Computed properties of Al3MoC4 (R-3m)

Al3MoC4 was modelled from Ti3MoC4 (R-3m; itself a constructed crystal) by replacing Ti by Al.

How was it computed?
r2SCAN: meta-GGA DFT, gave the structure
HSE06: hybrid DFT, relaxed for itself
PBEsol: plane-wave DFT, relaxed for itself

Computing times, on virtual CPUs of a shared AMD EPYC server
Method | k-points | One run
r2SCAN | 14×14×14 | 95 s on 1 CPU
PBEsol | 14×14×14 | 47 s on 1 CPU
HSE03 | 11×11×11 | 38 s on 8 CPUs
HSE06 | 11×11×11 | 39 s on 8 CPUs
One run is the wall time to compute the 8-atom cell from scratch, at fixed geometry with those k-points, plus any analysis of its bands, orbitals and charges, which differs between methods.

The formation energy's elemental references include diamond-cubic C. HSE06 tends to make a metal's bands too wide and its moments too large, so a GGA is often nearer to measurement. The density of states is a broadened average over interpolated bands, and can be 20% or more from the value at the Fermi level itself.

Where are the atoms?
The crystal is trigonal (R-3m). Its primitive cell in fractional coordinates:
a, b, c = 2.978, 2.978, 10.315 Å; α, β, γ = 98.3°, 98.3°, 60°
C 0.1247 0.1247 0.3741
C 0.8753 0.8753 0.6259
C 0.3753 0.3753 0.1258
C 0.6247 0.6247 0.8742
Al 0 0 0
Al 0.2531 0.2531 0.7592
Al 0.7469 0.7469 0.2408
Mo 0.5 0.5 0.5

What does the calculation predict?
Formation energy (eV/atom): r2SCAN gives 0.222, HSE06 gives 0.347, PBEsol gives 0.278
Volume per atom (Å³): r2SCAN gives 9.77, HSE06 gives 9.69, PBEsol gives 9.69
Bulk modulus (GPa): r2SCAN gives 230, PBEsol gives 230
Density of states at E_F (states/eV per atom): r2SCAN gives 0.38, HSE06 gives 0.32, PBEsol gives 0.40
Shear modulus (GPa): r2SCAN gives 108, PBEsol gives 113

It has no band gap in r2SCAN, and the states at the Fermi level are mainly C p. It has none in HSE03 or HSE06 either.

What is known of its stability?
At 0 K, PBEsol finds no imaginary vibration at the zone centre, though the machine-learned potential PET-MAD-S 1.6 finds it unstable, with imaginary vibration at the zone centre (down to 116i cm⁻¹). In r2SCAN it is unstable against its elements.